Relaxed structures from a DFT study of atomic H adsorbed on Ir(111) precovered with 1.2 (MeCp) per nm²

They can include metastable forms and reference structures, such as a clean host or a free molecule. Learned potentials proposed many of the starting structures, and made any amorphous part.

A slab (C12H15Ir150), relaxed in rev-vdW-DF2 with the first 100 atoms held:
177
Lattice="13.643 0 0 -6.8215 11.8152 0 0 0 27.5" pbc="T T F"
Ir 1.364 0.788 6
Ir 4.093 0.788 6
Ir 6.821 0.788 6
Ir 9.55 0.788 6
Ir 12.279 0.788 6
Ir 0 3.151 6
Ir 2.729 3.151 6
Ir 5.457 3.151 6
Ir 8.186 3.151 6
Ir 10.914 3.151 6
Ir -1.364 5.514 6
Ir 1.364 5.514 6
Ir 4.093 5.514 6
Ir 6.822 5.514 6
Ir 9.55 5.514 6
Ir -2.729 7.877 6
Ir 0 7.877 6
Ir 2.729 7.877 6
Ir 5.457 7.877 6
Ir 8.186 7.877 6
Ir -4.093 10.24 6
Ir -1.364 10.24 6
Ir 1.364 10.24 6
Ir 4.093 10.24 6
Ir 6.822 10.24 6
Ir 0 0 8.228
Ir 2.729 0 8.228
Ir 5.457 0 8.228
Ir 8.186 0 8.228
Ir 10.914 0 8.228
Ir -1.364 2.363 8.228
Ir 1.364 2.363 8.228
Ir 4.093 2.363 8.228
Ir 6.822 2.363 8.228
Ir 9.55 2.363 8.228
Ir -2.729 4.726 8.228
Ir 0 4.726 8.228
Ir 2.729 4.726 8.228
Ir 5.457 4.726 8.228
Ir 8.186 4.726 8.228
Ir -4.093 7.089 8.228
Ir -1.364 7.089 8.228
Ir 1.364 7.089 8.228
Ir 4.093 7.089 8.228
Ir 6.821 7.089 8.228
Ir -5.457 9.452 8.228
Ir -2.729 9.452 8.228
Ir 0 9.452 8.228
Ir 2.729 9.452 8.228
Ir 5.457 9.452 8.228
Ir 0 1.575 10.456
Ir 2.729 1.575 10.456
Ir 5.457 1.575 10.456
Ir 8.186 1.575 10.456
Ir 10.914 1.575 10.456
Ir -1.364 3.938 10.456
Ir 1.364 3.938 10.456
Ir 4.093 3.938 10.456
Ir 6.822 3.938 10.456
Ir 9.55 3.938 10.456
Ir -2.729 6.301 10.456
Ir 0 6.301 10.456
Ir 2.729 6.301 10.456
Ir 5.457 6.301 10.456
Ir 8.186 6.301 10.456
Ir -4.093 8.665 10.456
Ir -1.364 8.665 10.456
Ir 1.364 8.665 10.456
Ir 4.093 8.665 10.456
Ir 6.821 8.665 10.456
Ir -5.457 11.027 10.456
Ir -2.729 11.027 10.456
Ir 0 11.027 10.456
Ir 2.729 11.027 10.456
Ir 5.457 11.027 10.456
Ir 1.364 0.788 12.684
Ir 4.093 0.788 12.684
Ir 6.821 0.788 12.684
Ir 9.55 0.788 12.684
Ir 12.279 0.788 12.684
Ir 0 3.151 12.684
Ir 2.729 3.151 12.684
Ir 5.457 3.151 12.684
Ir 8.186 3.151 12.684
Ir 10.914 3.151 12.684
Ir -1.364 5.514 12.684
Ir 1.364 5.514 12.684
Ir 4.093 5.514 12.684
Ir 6.822 5.514 12.684
Ir 9.55 5.514 12.684
Ir -2.729 7.877 12.684
Ir 0 7.877 12.684
Ir 2.729 7.877 12.684
Ir 5.457 7.877 12.684
Ir 8.186 7.877 12.684
Ir -4.093 10.24 12.684
Ir -1.364 10.24 12.684
Ir 1.364 10.24 12.684
Ir 4.093 10.24 12.684
Ir 6.822 10.24 12.684
Ir -0.005 0.016 14.923
Ir 2.725 0.013 14.907
Ir 5.455 0.004 14.894
Ir 8.19 0.006 14.899
Ir 10.918 0.003 14.898
Ir -1.349 2.358 14.912
Ir 1.362 2.365 14.916
Ir 4.088 2.364 14.905
Ir 6.818 2.383 14.917
Ir 9.551 2.375 14.909
Ir 0.014 4.715 14.91
Ir 2.715 4.718 14.918
Ir 5.468 4.716 14.913
Ir 8.181 4.727 14.916
Ir 10.907 4.721 14.911
Ir -1.368 7.083 14.898
Ir 1.365 7.082 14.889
Ir 4.097 7.088 14.902
Ir 6.835 7.078 14.906
Ir 9.534 7.081 14.912
Ir -2.732 9.452 14.893
Ir 0.001 9.452 14.893
Ir 2.731 9.454 14.894
Ir 5.458 9.451 14.901
Ir 8.185 9.451 14.897
Ir -1.384 3.958 17.05
Ir 5.426 6.325 17.049
Ir 8.189 1.536 17.063
Ir 5.451 1.553 17.074
Ir 10.901 1.571 17.069
Ir 4.104 3.946 17.055
Ir -2.696 6.326 17.06
Ir -0.002 6.33 17.073
Ir 2.722 6.329 17.079
Ir 4.086 8.632 17.108
Ir -4.085 8.688 17.08
Ir -1.361 8.671 17.083
Ir 1.347 8.66 17.077
Ir 6.829 8.675 17.07
Ir -5.456 10.987 17.061
Ir -2.718 11.019 17.078
Ir -0.003 11.017 17.076
Ir 2.694 11.04 17.108
Ir 5.467 11.025 17.103
Ir 2.759 1.56 17.152
Ir 9.575 3.924 17.161
Ir -0.014 1.556 17.264
Ir 6.8 3.917 17.269
Ir 1.37 3.97 17.272
Ir 8.196 6.33 17.262
H 4.043 10.221 18.141
C 2.285 1.852 19.214
C 9.072 4.217 19.216
C 0.898 1.276 19.258
C -0.08 2.327 19.31
C 2.058 3.338 19.261
C 0.649 3.627 19.312
C 7.677 3.655 19.26
C 6.713 4.721 19.307
C 8.863 5.705 19.258
C 7.459 6.01 19.306
H 0.728 0.273 19.656
H 7.497 2.658 19.671
H 2.82 4.003 19.674
H 9.636 6.361 19.665
H 7.04 6.917 19.742
H -1.067 2.22 19.758
H 0.224 4.527 19.757
H 5.721 4.638 19.752
H 4.284 1.737 20.042
H 3.402 0.197 20.061
H 10.168 2.56 20.077
H 11.049 4.114 20.085
C 3.292 1.284 20.194
C 10.06 3.647 20.213
H 2.969 1.482 21.233
H 9.717 3.837 21.248

A slab (C12H15Ir150), relaxed in rev-vdW-DF2 with the first 100 atoms held:
177
Lattice="13.643 0 0 -6.8215 11.8152 0 0 0 27.5" pbc="T T F"
Ir 1.364 0.788 6
Ir 4.093 0.788 6
Ir 6.821 0.788 6
Ir 9.55 0.788 6
Ir 12.279 0.788 6
Ir 0 3.151 6
Ir 2.729 3.151 6
Ir 5.457 3.151 6
Ir 8.186 3.151 6
Ir 10.914 3.151 6
Ir -1.364 5.514 6
Ir 1.364 5.514 6
Ir 4.093 5.514 6
Ir 6.822 5.514 6
Ir 9.55 5.514 6
Ir -2.729 7.877 6
Ir 0 7.877 6
Ir 2.729 7.877 6
Ir 5.457 7.877 6
Ir 8.186 7.877 6
Ir -4.093 10.24 6
Ir -1.364 10.24 6
Ir 1.364 10.24 6
Ir 4.093 10.24 6
Ir 6.822 10.24 6
Ir 0 0 8.228
Ir 2.729 0 8.228
Ir 5.457 0 8.228
Ir 8.186 0 8.228
Ir 10.914 0 8.228
Ir -1.364 2.363 8.228
Ir 1.364 2.363 8.228
Ir 4.093 2.363 8.228
Ir 6.822 2.363 8.228
Ir 9.55 2.363 8.228
Ir -2.729 4.726 8.228
Ir 0 4.726 8.228
Ir 2.729 4.726 8.228
Ir 5.457 4.726 8.228
Ir 8.186 4.726 8.228
Ir -4.093 7.089 8.228
Ir -1.364 7.089 8.228
Ir 1.364 7.089 8.228
Ir 4.093 7.089 8.228
Ir 6.821 7.089 8.228
Ir -5.457 9.452 8.228
Ir -2.729 9.452 8.228
Ir 0 9.452 8.228
Ir 2.729 9.452 8.228
Ir 5.457 9.452 8.228
Ir 0 1.575 10.456
Ir 2.729 1.575 10.456
Ir 5.457 1.575 10.456
Ir 8.186 1.575 10.456
Ir 10.914 1.575 10.456
Ir -1.364 3.938 10.456
Ir 1.364 3.938 10.456
Ir 4.093 3.938 10.456
Ir 6.822 3.938 10.456
Ir 9.55 3.938 10.456
Ir -2.729 6.301 10.456
Ir 0 6.301 10.456
Ir 2.729 6.301 10.456
Ir 5.457 6.301 10.456
Ir 8.186 6.301 10.456
Ir -4.093 8.665 10.456
Ir -1.364 8.665 10.456
Ir 1.364 8.665 10.456
Ir 4.093 8.665 10.456
Ir 6.821 8.665 10.456
Ir -5.457 11.027 10.456
Ir -2.729 11.027 10.456
Ir 0 11.027 10.456
Ir 2.729 11.027 10.456
Ir 5.457 11.027 10.456
Ir 1.364 0.788 12.684
Ir 4.093 0.788 12.684
Ir 6.821 0.788 12.684
Ir 9.55 0.788 12.684
Ir 12.279 0.788 12.684
Ir 0 3.151 12.684
Ir 2.729 3.151 12.684
Ir 5.457 3.151 12.684
Ir 8.186 3.151 12.684
Ir 10.914 3.151 12.684
Ir -1.364 5.514 12.684
Ir 1.364 5.514 12.684
Ir 4.093 5.514 12.684
Ir 6.822 5.514 12.684
Ir 9.55 5.514 12.684
Ir -2.729 7.877 12.684
Ir 0 7.877 12.684
Ir 2.729 7.877 12.684
Ir 5.457 7.877 12.684
Ir 8.186 7.877 12.684
Ir -4.093 10.24 12.684
Ir -1.364 10.24 12.684
Ir 1.364 10.24 12.684
Ir 4.093 10.24 12.684
Ir 6.822 10.24 12.684
Ir -1.364 2.362 14.897
Ir 1.361 2.362 14.893
Ir 4.092 2.362 14.892
Ir 6.823 2.367 14.892
Ir 9.551 2.368 14.901
Ir -2.733 4.748 14.921
Ir -0.005 4.738 14.906
Ir 2.727 4.731 14.892
Ir 5.461 4.737 14.897
Ir 8.192 4.735 14.899
Ir -4.085 7.082 14.925
Ir -1.369 7.091 14.918
Ir 1.358 7.091 14.905
Ir 4.096 7.109 14.922
Ir 6.824 7.102 14.925
Ir -2.718 9.435 14.916
Ir -0.014 9.445 14.917
Ir 2.741 9.442 14.914
Ir 8.179 9.442 14.914
Ir 5.456 9.45 14.921
Ir -4.097 11.808 14.898
Ir -1.366 11.806 14.888
Ir 1.369 11.81 14.899
Ir 4.105 11.804 14.903
Ir 6.805 11.806 14.912
Ir 2.694 11.057 17.05
Ir 0.007 1.6 17.079
Ir 2.734 1.58 17.082
Ir 5.454 1.575 17.077
Ir 8.178 1.578 17.083
Ir 10.908 1.593 17.069
Ir -1.364 3.901 17.061
Ir 1.376 3.928 17.077
Ir 4.089 3.927 17.076
Ir 6.808 3.917 17.074
Ir 9.536 3.909 17.082
Ir 0.031 6.285 17.147
Ir 2.723 6.277 17.075
Ir 5.442 6.255 17.065
Ir 8.165 6.269 17.131
Ir -4.111 8.69 17.055
Ir 1.375 8.676 17.054
Ir -5.425 11.052 17.061
Ir -2.729 11.058 17.074
Ir -0.003 11.06 17.077
Ir 6.848 8.667 17.171
Ir -2.738 6.277 17.274
Ir 4.073 8.642 17.267
Ir -1.355 8.694 17.268
Ir 5.46 11.063 17.255
H 8.078 6.143 18.723
C -0.425 6.576 19.211
C 6.338 8.989 19.23
C -1.814 6.005 19.264
C -2.785 7.062 19.318
C -0.646 8.063 19.256
C -2.053 8.357 19.314
C 4.954 8.4 19.266
C 3.969 9.447 19.303
C 6.1 10.474 19.255
C 4.69 10.75 19.296
H -1.987 5.005 19.667
H 4.791 7.401 19.677
H 0.121 8.727 19.662
H 2.978 9.347 19.747
H 6.855 11.145 19.671
H 4.25 11.653 19.721
H -3.774 6.961 19.763
H -2.473 9.259 19.761
H 1.578 6.46 20.033
H 0.695 4.92 20.052
H 8.309 8.924 20.125
C 0.586 6.007 20.186
H 7.407 7.388 20.233
C 7.312 8.482 20.276
H 0.267 6.202 21.227
H 6.958 8.761 21.286

A slab (C12H15Ir150), relaxed in rev-vdW-DF2 with the first 100 atoms held:
177
Lattice="13.643 0 0 -6.8215 11.8152 0 0 0 27.5" pbc="T T F"
Ir 1.364 0.788 6
Ir 4.093 0.788 6
Ir 6.821 0.788 6
Ir 9.55 0.788 6
Ir 12.279 0.788 6
Ir 0 3.151 6
Ir 2.729 3.151 6
Ir 5.457 3.151 6
Ir 8.186 3.151 6
Ir 10.914 3.151 6
Ir -1.364 5.514 6
Ir 1.364 5.514 6
Ir 4.093 5.514 6
Ir 6.822 5.514 6
Ir 9.55 5.514 6
Ir -2.729 7.877 6
Ir 0 7.877 6
Ir 2.729 7.877 6
Ir 5.457 7.877 6
Ir 8.186 7.877 6
Ir -4.093 10.24 6
Ir -1.364 10.24 6
Ir 1.364 10.24 6
Ir 4.093 10.24 6
Ir 6.822 10.24 6
Ir 0 0 8.228
Ir 2.729 0 8.228
Ir 5.457 0 8.228
Ir 8.186 0 8.228
Ir 10.914 0 8.228
Ir -1.364 2.363 8.228
Ir 1.364 2.363 8.228
Ir 4.093 2.363 8.228
Ir 6.822 2.363 8.228
Ir 9.55 2.363 8.228
Ir -2.729 4.726 8.228
Ir 0 4.726 8.228
Ir 2.729 4.726 8.228
Ir 5.457 4.726 8.228
Ir 8.186 4.726 8.228
Ir -4.093 7.089 8.228
Ir -1.364 7.089 8.228
Ir 1.364 7.089 8.228
Ir 4.093 7.089 8.228
Ir 6.821 7.089 8.228
Ir -5.457 9.452 8.228
Ir -2.729 9.452 8.228
Ir 0 9.452 8.228
Ir 2.729 9.452 8.228
Ir 5.457 9.452 8.228
Ir 0 1.575 10.456
Ir 2.729 1.575 10.456
Ir 5.457 1.575 10.456
Ir 8.186 1.575 10.456
Ir 10.914 1.575 10.456
Ir -1.364 3.938 10.456
Ir 1.364 3.938 10.456
Ir 4.093 3.938 10.456
Ir 6.822 3.938 10.456
Ir 9.55 3.938 10.456
Ir -2.729 6.301 10.456
Ir 0 6.301 10.456
Ir 2.729 6.301 10.456
Ir 5.457 6.301 10.456
Ir 8.186 6.301 10.456
Ir -4.093 8.665 10.456
Ir -1.364 8.665 10.456
Ir 1.364 8.665 10.456
Ir 4.093 8.665 10.456
Ir 6.821 8.665 10.456
Ir -5.457 11.027 10.456
Ir -2.729 11.027 10.456
Ir 0 11.027 10.456
Ir 2.729 11.027 10.456
Ir 5.457 11.027 10.456
Ir 1.364 0.788 12.684
Ir 4.093 0.788 12.684
Ir 6.821 0.788 12.684
Ir 9.55 0.788 12.684
Ir 12.279 0.788 12.684
Ir 0 3.151 12.684
Ir 2.729 3.151 12.684
Ir 5.457 3.151 12.684
Ir 8.186 3.151 12.684
Ir 10.914 3.151 12.684
Ir -1.364 5.514 12.684
Ir 1.364 5.514 12.684
Ir 4.093 5.514 12.684
Ir 6.822 5.514 12.684
Ir 9.55 5.514 12.684
Ir -2.729 7.877 12.684
Ir 0 7.877 12.684
Ir 2.729 7.877 12.684
Ir 5.457 7.877 12.684
Ir 8.186 7.877 12.684
Ir -4.093 10.24 12.684
Ir -1.364 10.24 12.684
Ir 1.364 10.24 12.684
Ir 4.093 10.24 12.684
Ir 6.822 10.24 12.684
Ir 2.732 0.001 14.897
Ir 5.46 0.005 14.905
Ir 1.366 2.363 14.899
Ir 4.1 2.379 14.907
Ir 6.823 2.381 14.919
Ir 9.551 2.355 14.904
Ir 12.274 2.352 14.904
Ir 0.002 4.723 14.896
Ir 2.743 4.712 14.911
Ir 5.46 4.721 14.914
Ir 8.17 4.71 14.92
Ir 10.913 4.719 14.895
Ir -1.363 7.091 14.895
Ir 1.371 7.089 14.897
Ir 4.098 7.086 14.908
Ir 6.816 7.081 14.905
Ir 9.545 7.085 14.9
Ir -2.727 9.453 14.895
Ir 0.004 9.454 14.891
Ir 2.733 9.47 14.911
Ir 5.455 9.466 14.909
Ir 8.181 9.451 14.892
Ir 1.376 11.801 14.927
Ir 4.094 11.812 14.917
Ir 6.807 11.803 14.92
Ir 4.091 8.638 17.048
Ir 0.034 1.596 17.06
Ir 2.716 1.562 17.076
Ir 5.447 1.553 17.054
Ir 8.176 1.58 17.056
Ir 10.92 1.606 17.143
Ir 1.342 3.933 17.078
Ir 9.567 3.944 17.075
Ir -1.361 3.952 17.084
Ir -2.723 6.301 17.078
Ir -0.007 6.301 17.08
Ir 2.69 6.315 17.056
Ir 5.456 6.333 17.132
Ir 8.223 6.319 17.067
Ir -1.366 8.623 17.104
Ir 1.35 8.643 17.07
Ir -4.101 8.656 17.079
Ir 6.848 8.665 17.071
Ir -5.435 11.014 17.076
Ir -2.761 11.039 17.111
Ir 0.006 11.031 17.097
Ir 4.067 3.931 17.268
Ir 6.849 3.932 17.304
Ir 2.705 11.012 17.295
Ir 5.489 11.021 17.271
H -1.397 10.23 18.138
C 10.934 1.033 19.19
C 5.427 5.79 19.183
C 9.759 0.114 19.285
C 12.125 0.131 19.266
C 4.706 3.51 19.323
C 4.249 4.871 19.262
C 6.617 4.894 19.283
C 4.868 10.578 19.319
C 6.204 3.517 19.376
C 3.371 10.558 19.367
H 8.807 0.445 19.702
H 13.084 0.479 19.655
H 3.285 5.204 19.651
H 7.566 5.253 19.688
H 10.935 1.93 19.821
H 4.136 2.693 19.768
H 5.416 6.689 19.811
H 5.452 9.77 19.764
H 6.668 1.464 19.888
H 2.947 8.488 19.858
H 1.562 9.588 20.047
H 8.019 2.617 20.107
C 6.931 2.488 20.196
C 2.651 9.504 20.163
H 2.901 9.628 21.233
H 6.652 2.608 21.259

A slab (C12H15Ir150), relaxed in rev-vdW-DF2 with the first 100 atoms held:
177
Lattice="13.643 0 0 -6.8215 11.8152 0 0 0 27.5" pbc="T T F"
Ir 1.364 0.788 6
Ir 4.093 0.788 6
Ir 6.821 0.788 6
Ir 9.55 0.788 6
Ir 12.279 0.788 6
Ir 0 3.151 6
Ir 2.729 3.151 6
Ir 5.457 3.151 6
Ir 8.186 3.151 6
Ir 10.914 3.151 6
Ir -1.364 5.514 6
Ir 1.364 5.514 6
Ir 4.093 5.514 6
Ir 6.822 5.514 6
Ir 9.55 5.514 6
Ir -2.729 7.877 6
Ir 0 7.877 6
Ir 2.729 7.877 6
Ir 5.457 7.877 6
Ir 8.186 7.877 6
Ir -4.093 10.24 6
Ir -1.364 10.24 6
Ir 1.364 10.24 6
Ir 4.093 10.24 6
Ir 6.822 10.24 6
Ir 0 0 8.228
Ir 2.729 0 8.228
Ir 5.457 0 8.228
Ir 8.186 0 8.228
Ir 10.914 0 8.228
Ir -1.364 2.363 8.228
Ir 1.364 2.363 8.228
Ir 4.093 2.363 8.228
Ir 6.822 2.363 8.228
Ir 9.55 2.363 8.228
Ir -2.729 4.726 8.228
Ir 0 4.726 8.228
Ir 2.729 4.726 8.228
Ir 5.457 4.726 8.228
Ir 8.186 4.726 8.228
Ir -4.093 7.089 8.228
Ir -1.364 7.089 8.228
Ir 1.364 7.089 8.228
Ir 4.093 7.089 8.228
Ir 6.821 7.089 8.228
Ir -5.457 9.452 8.228
Ir -2.729 9.452 8.228
Ir 0 9.452 8.228
Ir 2.729 9.452 8.228
Ir 5.457 9.452 8.228
Ir 0 1.575 10.456
Ir 2.729 1.575 10.456
Ir 5.457 1.575 10.456
Ir 8.186 1.575 10.456
Ir 10.914 1.575 10.456
Ir -1.364 3.938 10.456
Ir 1.364 3.938 10.456
Ir 4.093 3.938 10.456
Ir 6.822 3.938 10.456
Ir 9.55 3.938 10.456
Ir -2.729 6.301 10.456
Ir 0 6.301 10.456
Ir 2.729 6.301 10.456
Ir 5.457 6.301 10.456
Ir 8.186 6.301 10.456
Ir -4.093 8.665 10.456
Ir -1.364 8.665 10.456
Ir 1.364 8.665 10.456
Ir 4.093 8.665 10.456
Ir 6.821 8.665 10.456
Ir -5.457 11.027 10.456
Ir -2.729 11.027 10.456
Ir 0 11.027 10.456
Ir 2.729 11.027 10.456
Ir 5.457 11.027 10.456
Ir 1.364 0.788 12.684
Ir 4.093 0.788 12.684
Ir 6.821 0.788 12.684
Ir 9.55 0.788 12.684
Ir 12.279 0.788 12.684
Ir 0 3.151 12.684
Ir 2.729 3.151 12.684
Ir 5.457 3.151 12.684
Ir 8.186 3.151 12.684
Ir 10.914 3.151 12.684
Ir -1.364 5.514 12.684
Ir 1.364 5.514 12.684
Ir 4.093 5.514 12.684
Ir 6.822 5.514 12.684
Ir 9.55 5.514 12.684
Ir -2.729 7.877 12.684
Ir 0 7.877 12.684
Ir 2.729 7.877 12.684
Ir 5.457 7.877 12.684
Ir 8.186 7.877 12.684
Ir -4.093 10.24 12.684
Ir -1.364 10.24 12.684
Ir 1.364 10.24 12.684
Ir 4.093 10.24 12.684
Ir 6.822 10.24 12.684
Ir 0.005 0.019 14.911
Ir 2.725 0.023 14.914
Ir 5.455 0.005 14.893
Ir 8.187 0.003 14.897
Ir 10.918 0.001 14.893
Ir -1.353 2.354 14.919
Ir 1.365 2.361 14.917
Ir 4.084 2.354 14.918
Ir 6.818 2.383 14.922
Ir 9.548 2.373 14.906
Ir 0.004 4.717 14.905
Ir 2.727 4.715 14.906
Ir 5.47 4.716 14.913
Ir 8.182 4.724 14.918
Ir 10.908 4.722 14.906
Ir -1.369 7.083 14.897
Ir 1.367 7.084 14.89
Ir 4.094 7.086 14.9
Ir 6.839 7.072 14.908
Ir 9.535 7.078 14.912
Ir -5.456 9.451 14.897
Ir -2.731 9.452 14.895
Ir 0.003 9.451 14.893
Ir 2.729 9.452 14.894
Ir 5.458 9.451 14.897
Ir 5.422 6.32 17.05
Ir 5.457 1.547 17.079
Ir 8.185 1.53 17.064
Ir 10.9 1.554 17.074
Ir 4.105 3.946 17.057
Ir 9.573 3.923 17.14
Ir -1.383 3.957 17.054
Ir 1.362 3.972 17.144
Ir -2.698 6.323 17.061
Ir -0.002 6.318 17.076
Ir 2.727 6.304 17.074
Ir 1.333 8.645 17.108
Ir 4.118 8.647 17.114
Ir -4.087 8.684 17.078
Ir -1.36 8.669 17.081
Ir 6.817 8.683 17.065
Ir -5.46 10.989 17.052
Ir -2.71 11.012 17.07
Ir -0.011 11.021 17.074
Ir 5.449 11.018 17.074
Ir 2.725 11.055 17.115
Ir -0.024 1.564 17.273
Ir 2.755 1.562 17.3
Ir 6.807 3.926 17.279
Ir 8.194 6.334 17.289
H 2.752 9.46 18.121
C 1.34 3.406 19.19
C 9.082 4.189 19.187
C 0.624 1.125 19.323
C 0.165 2.485 19.269
C 2.53 2.51 19.285
C 7.694 3.639 19.271
C 6.753 4.725 19.324
C 8.911 5.67 19.277
C 2.122 1.131 19.372
C 7.516 6.014 19.367
H 7.498 2.642 19.671
H -0.796 2.817 19.665
H 3.479 2.866 19.693
H 9.703 6.31 19.674
H 0.056 0.304 19.765
H 9.851 3.727 19.817
H 1.327 4.307 19.816
H 5.76 4.655 19.772
H 5.975 7.459 19.865
H -4.24 10.886 19.869
H 3.945 0.197 20.066
H 7.642 8.057 20.056
C 2.856 0.091 20.175
C 6.994 7.176 20.169
H 2.597 0.212 21.243
H 6.969 6.895 21.238

A slab (C12H14Ir150), relaxed in rev-vdW-DF2 with the first 100 atoms held:
176
Lattice="13.643 0 0 -6.8215 11.8152 0 0 0 27.5" pbc="T T F"
Ir 1.364 0.788 6
Ir 4.093 0.788 6
Ir 6.821 0.788 6
Ir 9.55 0.788 6
Ir 12.279 0.788 6
Ir 0 3.151 6
Ir 2.729 3.151 6
Ir 5.457 3.151 6
Ir 8.186 3.151 6
Ir 10.914 3.151 6
Ir -1.364 5.514 6
Ir 1.364 5.514 6
Ir 4.093 5.514 6
Ir 6.822 5.514 6
Ir 9.55 5.514 6
Ir -2.729 7.877 6
Ir 0 7.877 6
Ir 2.729 7.877 6
Ir 5.457 7.877 6
Ir 8.186 7.877 6
Ir -4.093 10.24 6
Ir -1.364 10.24 6
Ir 1.364 10.24 6
Ir 4.093 10.24 6
Ir 6.822 10.24 6
Ir 0 0 8.228
Ir 2.729 0 8.228
Ir 5.457 0 8.228
Ir 8.186 0 8.228
Ir 10.914 0 8.228
Ir -1.364 2.363 8.228
Ir 1.364 2.363 8.228
Ir 4.093 2.363 8.228
Ir 6.822 2.363 8.228
Ir 9.55 2.363 8.228
Ir -2.729 4.726 8.228
Ir 0 4.726 8.228
Ir 2.729 4.726 8.228
Ir 5.457 4.726 8.228
Ir 8.186 4.726 8.228
Ir -4.093 7.089 8.228
Ir -1.364 7.089 8.228
Ir 1.364 7.089 8.228
Ir 4.093 7.089 8.228
Ir 6.821 7.089 8.228
Ir -5.457 9.452 8.228
Ir -2.729 9.452 8.228
Ir 0 9.452 8.228
Ir 2.729 9.452 8.228
Ir 5.457 9.452 8.228
Ir 0 1.575 10.456
Ir 2.729 1.575 10.456
Ir 5.457 1.575 10.456
Ir 8.186 1.575 10.456
Ir 10.914 1.575 10.456
Ir -1.364 3.938 10.456
Ir 1.364 3.938 10.456
Ir 4.093 3.938 10.456
Ir 6.822 3.938 10.456
Ir 9.55 3.938 10.456
Ir -2.729 6.301 10.456
Ir 0 6.301 10.456
Ir 2.729 6.301 10.456
Ir 5.457 6.301 10.456
Ir 8.186 6.301 10.456
Ir -4.093 8.665 10.456
Ir -1.364 8.665 10.456
Ir 1.364 8.665 10.456
Ir 4.093 8.665 10.456
Ir 6.821 8.665 10.456
Ir -5.457 11.027 10.456
Ir -2.729 11.027 10.456
Ir 0 11.027 10.456
Ir 2.729 11.027 10.456
Ir 5.457 11.027 10.456
Ir 1.364 0.788 12.684
Ir 4.093 0.788 12.684
Ir 6.821 0.788 12.684
Ir 9.55 0.788 12.684
Ir 12.279 0.788 12.684
Ir 0 3.151 12.684
Ir 2.729 3.151 12.684
Ir 5.457 3.151 12.684
Ir 8.186 3.151 12.684
Ir 10.914 3.151 12.684
Ir -1.364 5.514 12.684
Ir 1.364 5.514 12.684
Ir 4.093 5.514 12.684
Ir 6.822 5.514 12.684
Ir 9.55 5.514 12.684
Ir -2.729 7.877 12.684
Ir 0 7.877 12.684
Ir 2.729 7.877 12.684
Ir 5.457 7.877 12.684
Ir 8.186 7.877 12.684
Ir -4.093 10.24 12.684
Ir -1.364 10.24 12.684
Ir 1.364 10.24 12.684
Ir 4.093 10.24 12.684
Ir 6.822 10.24 12.684
Ir -1.364 2.362 14.899
Ir 1.361 2.362 14.895
Ir 4.092 2.362 14.893
Ir 6.822 2.364 14.89
Ir 9.554 2.362 14.897
Ir -2.729 4.743 14.919
Ir -0.004 4.739 14.908
Ir 2.727 4.731 14.894
Ir 5.457 4.734 14.899
Ir 8.19 4.731 14.892
Ir -4.078 7.085 14.913
Ir -1.366 7.091 14.917
Ir 1.359 7.091 14.907
Ir 4.09 7.109 14.918
Ir 6.822 7.102 14.911
Ir -2.715 9.441 14.912
Ir -0.013 9.445 14.919
Ir 2.74 9.444 14.915
Ir 8.178 9.447 14.912
Ir 5.453 9.453 14.918
Ir -4.097 11.809 14.9
Ir -1.364 11.808 14.889
Ir 1.369 11.809 14.901
Ir 4.107 11.804 14.908
Ir 6.806 11.807 14.913
Ir 0.006 1.599 17.081
Ir 2.735 1.582 17.083
Ir 5.457 1.58 17.078
Ir 8.178 1.581 17.083
Ir 10.907 1.594 17.073
Ir -1.364 3.9 17.061
Ir 1.376 3.928 17.079
Ir 4.092 3.929 17.078
Ir 6.817 3.933 17.079
Ir 9.526 3.92 17.083
Ir 2.724 6.277 17.076
Ir 5.459 6.258 17.066
Ir 8.171 6.279 17.07
Ir -4.113 8.683 17.051
Ir 1.374 8.675 17.056
Ir -5.423 11.052 17.062
Ir -2.728 11.059 17.073
Ir -0.003 11.06 17.08
Ir 2.695 11.056 17.053
Ir 0.027 6.286 17.153
Ir 6.847 8.649 17.162
Ir -2.748 6.276 17.266
Ir 4.073 8.643 17.266
Ir -1.358 8.695 17.272
Ir 5.466 11.058 17.261
C -0.452 6.573 19.214
C 6.342 8.942 19.217
C -1.84 5.998 19.258
C -2.816 7.052 19.31
C -0.676 8.059 19.262
C -2.084 8.351 19.311
C 4.948 8.38 19.26
C 3.984 9.447 19.306
C 6.134 10.431 19.259
C 4.73 10.736 19.305
H -2.013 4.998 19.661
H 4.766 7.385 19.671
H 0.086 8.723 19.677
H 6.906 11.087 19.667
H 4.31 11.643 19.74
H -3.803 6.949 19.76
H -2.508 9.252 19.756
H 2.992 9.364 19.75
H 0.665 4.917 20.06
H 1.544 6.459 20.051
H 7.44 7.286 20.079
H 8.318 8.842 20.092
C 0.553 6.003 20.196
C 7.33 8.373 20.215
H 0.225 6.196 21.235
H 6.983 8.561 21.249
